Relaxed surfaces of TcGeO4 (I41md)

Miller indices refer to the conventional cell with roughly a = 6.4 Å, c = 5.9 Å. A slab's termination, or an adsorbate's site, needn't be the most stable one. Unless it was free, the lattice is the bulk crystal's, which may come from another functional.

A (101) slab (6 Ge, 24 O and 6 Tc atoms, net moment 0.1 μB), relaxed in r2SCAN with the first 12 atoms held:
36
Lattice="5.428 0 0 -1.6716 5.1642 0 0 0 26.8021" pbc="T T F"
O 3.428 1.455 11.602
Tc 5.007 0.306 11.906
O 0.714 1.931 11.866
O 2.14 3.89 11.866
O -0.474 4.293 12.214
Tc 2.293 2.28 13.002
O 5.161 0.194 13.921
Ge -0.415 4.25 14.104
O 2.447 0.63 14.163
O 3.911 2.642 14.163
O 1.097 3.15 14.321
Ge 3.97 1.06 15.2
O 0.229 3.782 7.511
O 0.754 1.118 7.603
Tc 1.748 2.677 7.649
O 2.925 4.103 7.603
O 3.268 1.571 7.929
Tc -1.009 4.682 8.499
O 1.793 2.644 9.589
Ge 3.381 1.489 9.727
O -0.925 3.083 9.81
O 0.539 5.095 9.81
O 4.903 0.382 9.919
Ge 0.587 3.522 10.82
O -0.362 4.211 16.015
O 0.021 1.48 16.289
Tc 1.21 3.068 16.293
O 2.355 4.688 16.289
O 2.851 1.875 16.494
Tc -1.526 5.058 17.493
Ge 3.029 1.745 18.288
O 1.47 2.879 18.301
O 1.82 0.277 18.585
O 4.053 3.348 18.585
O 4.395 0.751 18.817
Ge 0.299 3.731 19.565

A (100) slab (8 Ge, 32 O and 8 Tc atoms), relaxed in r2SCAN:
48
Lattice="6.0244 0 0 0 6.3859 0 0 0 26.5074" pbc="T T F"
O 1.588 0 7.248
O 4.459 0 7.207
Tc 6.003 0 8.3
O 5.935 2.018 8.311
O 5.935 4.368 8.311
Ge 3.03 0 8.352
O 3.113 1.994 8.404
O 3.113 4.392 8.404
Tc 1.508 3.193 8.52
Ge 4.522 3.193 8.658
O 1.587 0 9.698
O 4.452 0 9.656
O 1.429 3.193 10.423
O 4.612 3.193 10.464
Ge 1.494 0 11.543
Tc 4.499 0 11.596
O 0.068 1.258 11.646
O 0.068 5.128 11.646
O 2.943 1.218 11.657
Tc 2.994 3.193 11.711
Ge 6.015 3.193 11.729
O 2.943 5.168 11.657
O 1.435 3.193 12.88
O 4.576 3.193 12.931
O 1.564 0 13.577
O 4.448 0 13.627
Ge 3.002 0 14.778
Tc 6.006 0 14.797
O 3.08 1.935 14.861
O 5.955 1.975 14.851
Tc 1.486 3.193 14.912
O 5.955 4.411 14.851
O 3.08 4.451 14.861
Ge 4.506 3.193 14.964
O 1.599 0 16.044
O 4.441 0 16.084
O 4.599 3.193 16.81
O 1.44 3.193 16.852
Ge 1.51 0 17.85
Tc 4.52 0 17.987
O 0.101 1.199 18.104
O 0.101 5.187 18.104
O 2.923 1.175 18.197
Ge 0.018 3.193 18.156
Tc 2.991 3.193 18.207
O 2.923 5.211 18.197
O 1.447 3.193 19.301
O 4.6 3.193 19.259

A (112) slab (10 Ge, 40 O and 10 Tc atoms), relaxed in r2SCAN with the first 22 atoms held:
60
Lattice="5.428 0 0 0 9.0311 0 0 0 27.8006" pbc="T T F"
O 5.1 0.857 12.232
O 2.386 1.401 12.232
O 5.161 5.395 12.365
O 2.447 5.894 12.365
Tc 1.251 0 13.055
Tc 3.965 2.258 13.055
Ge 1.256 4.516 13.063
Ge 3.97 6.773 13.063
O 2.769 3.659 13.787
O 0.055 7.63 13.787
O 0.155 3.138 13.895
O 2.869 8.151 13.895
O 1.343 5.372 14.737
O 4.057 5.917 14.737
O 1.405 0.88 14.871
O 4.119 1.378 14.871
Ge 2.928 0 15.569
Ge 0.214 2.258 15.569
Tc 2.922 4.516 15.561
Tc 0.208 6.773 15.561
O 1.726 3.115 16.292
O 4.44 8.174 16.292
O 1.941 0.943 7.403
O 4.655 1.315 7.403
Tc 3.463 0.119 8.199
Tc 0.749 2.139 8.199
O 2.251 3.068 8.959
O 5.147 3.518 8.963
O 2.433 7.771 8.963
O 4.965 8.221 8.959
O 3.539 0.952 9.922
O 0.825 1.306 9.922
O 3.57 5.512 9.957
O 0.856 5.777 9.957
Tc 5.024 4.551 10.456
Tc 2.31 6.738 10.456
Ge 2.304 2.348 10.605
Ge 5.018 8.941 10.605
O 3.826 3.18 11.303
O 1.112 8.109 11.303
O 1.149 3.606 11.429
O 3.863 7.683 11.429
O 4.564 3.634 16.319
O 1.85 7.654 16.319
O 2.99 0.845 17.279
O 0.276 1.413 17.279
O 3.138 5.4 17.405
O 0.424 5.889 17.405
Ge 4.73 4.391 17.963
Ge 2.016 6.898 17.963
Tc 1.84 2.334 18.115
Tc 4.554 8.955 18.115
O 3.519 3.258 18.861
O 0.66 3.728 18.884
O 3.374 7.561 18.884
O 0.805 8.031 18.861
O 4.801 0.825 19.881
O 2.087 1.433 19.881
Ge 3.756 2.274 20.525
Ge 1.042 9.015 20.525

A (301) slab (12 Ge, 48 O and 12 Tc atoms), relaxed in r2SCAN with the first 27 atoms held:
72
Lattice="6.3859 0 0 -3.193 9.5841 0 0 0 26.8215" pbc="T T F"
O 0 8.028 11.234
Ge 0 1.775 11.377
O 3.193 4.953 11.573
O 1.212 0.416 11.857
Tc 3.193 0.364 11.875
O 5.174 0.416 11.857
O 0 5.336 12.22
Tc 3.193 8.528 12.377
O 3.193 2.239 12.498
O -1.949 7.023 12.909
O 1.949 7.023 12.909
Ge 0 7.098 12.882
O 0 2.348 13.241
Ge 3.193 5.678 13.384
O 0 8.857 13.58
Tc 0 4.268 13.882
O 1.981 4.32 13.864
O 4.405 4.32 13.864
O 3.193 9.24 14.227
Tc 3.193 2.848 14.384
O 0 6.143 14.505
O 1.949 1.342 14.916
O 4.437 1.342 14.916
Ge 0 1.418 14.889
O 3.193 6.252 15.248
Ge 0 9.582 15.391
O 0 3.177 15.587
O 0 0.103 7.308
O 1.868 1.804 7.832
O 4.518 1.804 7.832
Tc 0 1.939 7.924
O 3.193 6.974 8.174
Tc 3.193 0.734 8.393
O 0 3.671 8.625
O -1.2 8.689 8.814
O 1.2 8.689 8.814
Ge 3.193 8.7 8.794
O 3.193 4.105 9.278
Ge 0 7.478 9.526
O 0 0.983 9.614
Tc 3.193 5.959 9.735
O -1.187 6.052 9.703
O 1.187 6.052 9.703
O 3.193 1.408 10.183
Tc 0 4.549 10.277
O 3.193 7.877 10.489
O 1.247 3.105 10.941
O 5.139 3.105 10.941
Ge 3.193 3.238 10.882
Tc 3.193 8.133 15.869
O -1.215 8.224 15.888
O 1.215 8.224 15.888
O 3.193 3.545 16.246
O 0 0.486 16.545
Tc 0 6.785 16.501
O -1.22 5.238 17.009
O 1.22 5.238 17.009
Ge 3.193 5.261 16.979
O 3.193 0.65 17.128
Ge 0 3.858 17.255
O 3.193 7.052 17.578
O 1.178 2.631 18.04
Tc 3.193 2.565 18.044
O 5.208 2.631 18.04
O 0 7.528 18.339
Tc 0 1.038 18.369
O 3.193 4.384 18.587
Ge 0 9.279 18.654
O -1.937 9.211 18.965
O 1.937 9.211 18.965
Ge 3.193 7.736 19.362
O 3.193 1.3 19.527
